Relaxed structures from a DFT study of CH3CH2CH3 adsorbed on Si-terminated NbSi2(10-12)

They can include metastable forms and reference structures, such as a clean host or a free molecule. Learned potentials proposed many of the starting structures, and made any amorphous part.

A slab (C3H8Nb27Si60), relaxed in rev-vdW-DF2 with the first 45 atoms held:
98
Lattice="14.3393 0 0 -4.658 10.7008 0 0 0 25" pbc="T T F"
Si 10.837 1.617 6
Si 6.56 2.243 6.037
Si -0.275 5.184 6
Si 9.787 5.81 6.037
Si 2.952 8.751 6
Si -1.325 9.377 6.037
Si 13.782 0.504 6.487
Si 2.67 4.071 6.487
Si 5.897 7.638 6.487
Nb 8.364 0.541 6.881
Si 4.105 1.081 6.863
Nb 11.592 4.108 6.881
Si 7.332 4.648 6.863
Nb 0.479 7.674 6.881
Si 10.559 8.215 6.863
Nb 0.284 2.986 7.313
Nb 3.511 6.553 7.313
Nb 6.738 10.12 7.313
Nb 1.702 0.082 7.744
Nb 4.929 3.648 7.744
Nb 8.156 7.215 7.744
Si 9.119 3.031 7.763
Si -1.993 6.598 7.763
Si 1.234 10.165 7.763
Si 12.238 1.901 8.138
Si 1.126 5.468 8.138
Si 4.353 9.035 8.138
Si 6.803 2.023 8.588
Si 2.526 2.649 8.626
Si 10.03 5.59 8.588
Si 5.753 6.216 8.626
Si -1.082 9.157 8.588
Si 8.981 9.783 8.626
Si 9.748 0.911 9.076
Si -1.364 4.478 9.076
Si 1.863 8.045 9.076
Nb 4.331 0.947 9.47
Si 0.071 1.487 9.451
Nb 7.558 4.514 9.47
Si 3.298 5.054 9.451
Nb 10.785 8.081 9.47
Si 6.525 8.621 9.451
Nb 10.589 3.393 9.901
Nb -0.523 6.96 9.901
Nb 2.704 10.526 9.901
Nb 12.006 0.493 10.31
Si 5.085 3.424 10.323
Nb 0.894 4.06 10.306
Si 8.312 6.991 10.324
Nb 4.121 7.628 10.309
Si -2.8 10.558 10.324
Si 8.22 2.304 10.712
Si 11.447 5.871 10.713
Si 0.336 9.437 10.712
Si 12.836 3.07 11.178
Si 1.723 6.634 11.178
Si 4.95 10.204 11.182
Si 2.726 2.431 11.258
Si 5.952 5.997 11.256
Si 9.18 9.564 11.256
Si 5.707 1.326 11.711
Si 8.935 4.892 11.71
Si -2.177 8.459 11.71
Nb 0.309 1.384 12.034
Nb 3.537 4.95 12.036
Nb 6.764 8.517 12.035
Si 10.461 1.901 12.214
Si -0.65 5.467 12.217
Si 2.577 9.036 12.215
Nb 3.357 0.203 12.41
Nb 6.584 3.771 12.41
Nb 9.811 7.338 12.411
Si 12.267 0.224 12.947
Nb 7.966 0.887 12.866
Si 1.153 3.797 12.938
Nb 11.194 4.453 12.865
Si 4.382 7.363 12.944
Nb 0.082 8.022 12.866
Si 4.203 2.637 13.21
Si 7.431 6.204 13.207
Si -3.682 9.773 13.209
Si 12.808 2.596 13.57
Si 8.92 3.296 13.607
Si 1.714 6.183 13.573
Si -2.193 6.867 13.608
Si 4.927 9.736 13.577
Si 1.034 10.43 13.606
H -0.32 4.89 15.523
H -0.084 2.487 16.279
H 1.49 3.315 16.268
C -0.223 4.641 16.596
C 0.497 3.303 16.744
H 12.088 3.869 16.778
H 0.392 5.444 17.036
H -2.116 5.611 17.103
C -1.611 4.642 17.233
H 0.634 3.041 17.805
H -1.551 4.433 18.313

A slab (C3H8Nb27Si60), relaxed in rev-vdW-DF2 with the first 45 atoms held:
98
Lattice="14.3393 0 0 -4.658 10.7008 0 0 0 25" pbc="T T F"
Si 10.837 1.617 6
Si 6.56 2.243 6.037
Si -0.275 5.184 6
Si 9.787 5.81 6.037
Si 2.952 8.751 6
Si -1.325 9.377 6.037
Si 13.782 0.504 6.487
Si 2.67 4.071 6.487
Si 5.897 7.638 6.487
Nb 8.364 0.541 6.881
Si 4.105 1.081 6.863
Nb 11.592 4.108 6.881
Si 7.332 4.648 6.863
Nb 0.479 7.674 6.881
Si 10.559 8.215 6.863
Nb 0.284 2.986 7.313
Nb 3.511 6.553 7.313
Nb 6.738 10.12 7.313
Nb 1.702 0.082 7.744
Nb 4.929 3.648 7.744
Nb 8.156 7.215 7.744
Si 9.119 3.031 7.763
Si -1.993 6.598 7.763
Si 1.234 10.165 7.763
Si 12.238 1.901 8.138
Si 1.126 5.468 8.138
Si 4.353 9.035 8.138
Si 6.803 2.023 8.588
Si 2.526 2.649 8.626
Si 10.03 5.59 8.588
Si 5.753 6.216 8.626
Si -1.082 9.157 8.588
Si 8.981 9.783 8.626
Si 9.748 0.911 9.076
Si -1.364 4.478 9.076
Si 1.863 8.045 9.076
Nb 4.331 0.947 9.47
Si 0.071 1.487 9.451
Nb 7.558 4.514 9.47
Si 3.298 5.054 9.451
Nb 10.785 8.081 9.47
Si 6.525 8.621 9.451
Nb 10.589 3.393 9.901
Nb -0.523 6.96 9.901
Nb 2.704 10.526 9.901
Nb 12.006 0.494 10.31
Si 5.085 3.424 10.324
Nb 0.894 4.06 10.31
Si 8.312 6.991 10.323
Nb 4.121 7.627 10.306
Si -2.8 10.559 10.323
Si 8.221 2.303 10.712
Si 11.448 5.871 10.712
Si 0.335 9.438 10.712
Si 12.835 3.07 11.182
Si 1.723 6.637 11.179
Si 4.95 10.202 11.181
Si 2.726 2.431 11.257
Si 5.953 5.998 11.256
Si 9.18 9.565 11.256
Si 5.708 1.326 11.711
Si 8.935 4.892 11.71
Si -2.177 8.46 11.71
Nb 0.31 1.384 12.035
Nb 3.537 4.952 12.034
Nb 6.764 8.517 12.035
Si 10.462 1.901 12.216
Si -0.65 5.468 12.215
Si 2.577 9.034 12.216
Nb 3.357 0.204 12.41
Nb 6.585 3.771 12.409
Nb 9.811 7.338 12.409
Si 12.267 0.227 12.946
Nb 7.967 0.886 12.867
Si 1.157 3.793 12.948
Nb 11.194 4.454 12.866
Si 4.383 7.36 12.938
Nb 0.082 8.021 12.866
Si 4.203 2.639 13.209
Si 7.432 6.204 13.208
Si -3.682 9.771 13.207
Si 12.812 2.601 13.577
Si 8.919 3.297 13.606
Si 1.697 6.167 13.572
Si -2.192 6.863 13.606
Si 4.932 9.737 13.576
Si 1.035 10.43 13.607
H 3.979 5.169 15.812
H 5.872 6.947 15.828
H 3.427 7.639 15.872
H 2.479 5.474 16.724
C 3.566 5.651 16.714
C 3.9 7.14 16.739
C 5.405 7.4 16.72
H 5.637 8.476 16.709
H 3.996 5.134 17.586
H 5.894 6.96 17.602
H 3.453 7.608 17.632

A slab (C3H8Nb27Si60), relaxed in rev-vdW-DF2 with the first 45 atoms held:
98
Lattice="14.3393 0 0 -4.658 10.7008 0 0 0 25" pbc="T T F"
Si 10.837 1.617 6
Si 6.56 2.243 6.037
Si -0.275 5.184 6
Si 9.787 5.81 6.037
Si 2.952 8.751 6
Si -1.325 9.377 6.037
Si 13.782 0.504 6.487
Si 2.67 4.071 6.487
Si 5.897 7.638 6.487
Nb 8.364 0.541 6.881
Si 4.105 1.081 6.863
Nb 11.592 4.108 6.881
Si 7.332 4.648 6.863
Nb 0.479 7.674 6.881
Si 10.559 8.215 6.863
Nb 0.284 2.986 7.313
Nb 3.511 6.553 7.313
Nb 6.738 10.12 7.313
Nb 1.702 0.082 7.744
Nb 4.929 3.648 7.744
Nb 8.156 7.215 7.744
Si 9.119 3.031 7.763
Si -1.993 6.598 7.763
Si 1.234 10.165 7.763
Si 12.238 1.901 8.138
Si 1.126 5.468 8.138
Si 4.353 9.035 8.138
Si 6.803 2.023 8.588
Si 2.526 2.649 8.626
Si 10.03 5.59 8.588
Si 5.753 6.216 8.626
Si -1.082 9.157 8.588
Si 8.981 9.783 8.626
Si 9.748 0.911 9.076
Si -1.364 4.478 9.076
Si 1.863 8.045 9.076
Nb 4.331 0.947 9.47
Si 0.071 1.487 9.451
Nb 7.558 4.514 9.47
Si 3.298 5.054 9.451
Nb 10.785 8.081 9.47
Si 6.525 8.621 9.451
Nb 10.589 3.393 9.901
Nb -0.523 6.96 9.901
Nb 2.704 10.526 9.901
Nb 12.006 0.494 10.31
Si 5.085 3.424 10.323
Nb 0.894 4.061 10.31
Si 8.312 6.991 10.324
Nb 4.121 7.627 10.305
Si -2.8 10.559 10.323
Si 8.221 2.303 10.712
Si 11.448 5.871 10.712
Si 0.335 9.438 10.712
Si 12.835 3.07 11.182
Si 1.722 6.636 11.18
Si 4.95 10.202 11.181
Si 2.726 2.431 11.256
Si 5.951 5.998 11.26
Si 9.178 9.564 11.256
Si 5.708 1.325 11.71
Si 8.937 4.892 11.708
Si -2.177 8.46 11.71
Nb 0.31 1.384 12.036
Nb 3.536 4.951 12.032
Nb 6.763 8.517 12.037
Si 10.462 1.902 12.216
Si -0.649 5.468 12.216
Si 2.575 9.037 12.216
Nb 3.357 0.204 12.41
Nb 6.585 3.77 12.408
Nb 9.812 7.338 12.409
Si 12.267 0.228 12.945
Nb 7.966 0.887 12.867
Si 1.158 3.796 12.947
Nb 11.194 4.454 12.867
Si 4.372 7.364 12.935
Nb 0.082 8.022 12.867
Si 4.204 2.64 13.207
Si 7.437 6.203 13.207
Si -3.682 9.772 13.206
Si 12.813 2.603 13.577
Si 8.918 3.298 13.607
Si 1.706 6.174 13.575
Si -2.192 6.864 13.606
Si 4.933 9.74 13.577
Si 1.033 10.433 13.608
H 5.405 6.221 15.486
H 3.296 4.899 15.923
H 3.302 7.511 16.075
H 4.744 3.996 16.419
C 4.969 6.171 16.502
C 4.143 4.894 16.631
H 4.761 8.345 16.66
C 4.153 7.433 16.772
H 5.829 6.128 17.192
H 3.724 4.792 17.644
H 3.741 7.43 17.793

A slab (C3H8Nb27Si60), relaxed in rev-vdW-DF2 with the first 45 atoms held:
98
Lattice="14.3393 0 0 -4.658 10.7008 0 0 0 25" pbc="T T F"
Si 10.837 1.617 6
Si 6.56 2.243 6.037
Si -0.275 5.184 6
Si 9.787 5.81 6.037
Si 2.952 8.751 6
Si -1.325 9.377 6.037
Si 13.782 0.504 6.487
Si 2.67 4.071 6.487
Si 5.897 7.638 6.487
Nb 8.364 0.541 6.881
Si 4.105 1.081 6.863
Nb 11.592 4.108 6.881
Si 7.332 4.648 6.863
Nb 0.479 7.674 6.881
Si 10.559 8.215 6.863
Nb 0.284 2.986 7.313
Nb 3.511 6.553 7.313
Nb 6.738 10.12 7.313
Nb 1.702 0.082 7.744
Nb 4.929 3.648 7.744
Nb 8.156 7.215 7.744
Si 9.119 3.031 7.763
Si -1.993 6.598 7.763
Si 1.234 10.165 7.763
Si 12.238 1.901 8.138
Si 1.126 5.468 8.138
Si 4.353 9.035 8.138
Si 6.803 2.023 8.588
Si 2.526 2.649 8.626
Si 10.03 5.59 8.588
Si 5.753 6.216 8.626
Si -1.082 9.157 8.588
Si 8.981 9.783 8.626
Si 9.748 0.911 9.076
Si -1.364 4.478 9.076
Si 1.863 8.045 9.076
Nb 4.331 0.947 9.47
Si 0.071 1.487 9.451
Nb 7.558 4.514 9.47
Si 3.298 5.054 9.451
Nb 10.785 8.081 9.47
Si 6.525 8.621 9.451
Nb 10.589 3.393 9.901
Nb -0.523 6.96 9.901
Nb 2.704 10.526 9.901
Nb 12.006 0.493 10.31
Si 5.085 3.424 10.323
Nb 0.894 4.06 10.306
Si 8.312 6.992 10.323
Nb 4.121 7.628 10.31
Si -2.8 10.558 10.323
Si 8.221 2.304 10.712
Si 11.448 5.871 10.712
Si 0.336 9.437 10.712
Si 12.835 3.07 11.18
Si 1.723 6.635 11.179
Si 4.95 10.204 11.182
Si 2.726 2.431 11.257
Si 5.953 5.998 11.256
Si 9.18 9.565 11.257
Si 5.708 1.326 11.711
Si 8.935 4.893 11.71
Si -2.177 8.46 11.711
Nb 0.31 1.385 12.034
Nb 3.537 4.95 12.035
Nb 6.764 8.518 12.036
Si 10.462 1.902 12.216
Si -0.65 5.468 12.216
Si 2.577 9.036 12.216
Nb 3.357 0.203 12.409
Nb 6.584 3.771 12.41
Nb 9.812 7.338 12.41
Si 12.269 0.227 12.948
Nb 7.966 0.887 12.867
Si 1.155 3.796 12.936
Nb 11.194 4.454 12.867
Si 4.381 7.362 12.946
Nb 0.082 8.02 12.867
Si 4.203 2.636 13.21
Si 7.43 6.204 13.207
Si -3.682 9.773 13.21
Si 12.814 2.604 13.574
Si 8.92 3.297 13.606
Si 1.711 6.177 13.573
Si -2.192 6.864 13.607
Si 4.927 9.736 13.577
Si 1.034 10.431 13.607
H 1.161 1.819 15.764
H 0.247 4.181 15.841
H 2.767 3.862 15.918
H -0.413 1.877 16.593
C 0.635 2.211 16.65
C 0.743 3.732 16.722
C 2.192 4.212 16.792
H 2.259 5.31 16.821
H 1.087 1.739 17.536
H 0.186 4.104 17.599
H 2.695 3.821 17.69

A slab (C3H8Nb27Si60), relaxed in rev-vdW-DF2 with the first 45 atoms held:
98
Lattice="14.3393 0 0 -4.658 10.7008 0 0 0 25" pbc="T T F"
Si 10.837 1.617 6
Si 6.56 2.243 6.037
Si -0.275 5.184 6
Si 9.787 5.81 6.037
Si 2.952 8.751 6
Si -1.325 9.377 6.037
Si 13.782 0.504 6.487
Si 2.67 4.071 6.487
Si 5.897 7.638 6.487
Nb 8.364 0.541 6.881
Si 4.105 1.081 6.863
Nb 11.592 4.108 6.881
Si 7.332 4.648 6.863
Nb 0.479 7.674 6.881
Si 10.559 8.215 6.863
Nb 0.284 2.986 7.313
Nb 3.511 6.553 7.313
Nb 6.738 10.12 7.313
Nb 1.702 0.082 7.744
Nb 4.929 3.648 7.744
Nb 8.156 7.215 7.744
Si 9.119 3.031 7.763
Si -1.993 6.598 7.763
Si 1.234 10.165 7.763
Si 12.238 1.901 8.138
Si 1.126 5.468 8.138
Si 4.353 9.035 8.138
Si 6.803 2.023 8.588
Si 2.526 2.649 8.626
Si 10.03 5.59 8.588
Si 5.753 6.216 8.626
Si -1.082 9.157 8.588
Si 8.981 9.783 8.626
Si 9.748 0.911 9.076
Si -1.364 4.478 9.076
Si 1.863 8.045 9.076
Nb 4.331 0.947 9.47
Si 0.071 1.487 9.451
Nb 7.558 4.514 9.47
Si 3.298 5.054 9.451
Nb 10.785 8.081 9.47
Si 6.525 8.621 9.451
Nb 10.589 3.393 9.901
Nb -0.523 6.96 9.901
Nb 2.704 10.526 9.901
Nb 12.006 0.494 10.308
Si 5.084 3.424 10.324
Nb 0.894 4.061 10.31
Si 8.313 6.991 10.323
Nb 4.121 7.628 10.31
Si -2.801 10.559 10.323
Si 8.22 2.304 10.712
Si 11.448 5.871 10.712
Si 0.336 9.438 10.712
Si 12.835 3.07 11.183
Si 1.723 6.637 11.182
Si 4.949 10.203 11.181
Si 2.725 2.431 11.258
Si 5.951 5.997 11.252
Si 9.18 9.565 11.258
Si 5.709 1.325 11.71
Si 8.936 4.892 11.71
Si -2.176 8.459 11.709
Nb 0.309 1.383 12.037
Nb 3.537 4.951 12.036
Nb 6.763 8.518 12.031
Si 10.46 1.904 12.216
Si -0.651 5.469 12.216
Si 2.577 9.035 12.216
Nb 3.357 0.204 12.409
Nb 6.584 3.771 12.409
Nb 9.812 7.337 12.408
Si 12.259 0.228 12.943
Nb 7.967 0.887 12.867
Si 1.154 3.794 12.946
Nb 11.193 4.454 12.867
Si 4.385 7.363 12.947
Nb 0.081 8.021 12.867
Si 4.205 2.638 13.207
Si 7.427 6.207 13.201
Si -3.678 9.771 13.207
Si 12.81 2.6 13.579
Si 8.919 3.299 13.609
Si 1.701 6.17 13.577
Si -2.193 6.865 13.606
Si 4.933 9.739 13.576
Si 1.035 10.431 13.606
H 8.098 9.152 15.45
H 9.049 6.88 15.995
H 6.466 7.295 15.966
H 10.132 8.178 16.544
C 8.019 8.74 16.472
H 5.833 8.872 16.502
C 9.139 7.728 16.695
C 6.632 8.132 16.667
H 8.147 9.596 17.156
H 9.104 7.315 17.716
H 6.512 7.733 17.687
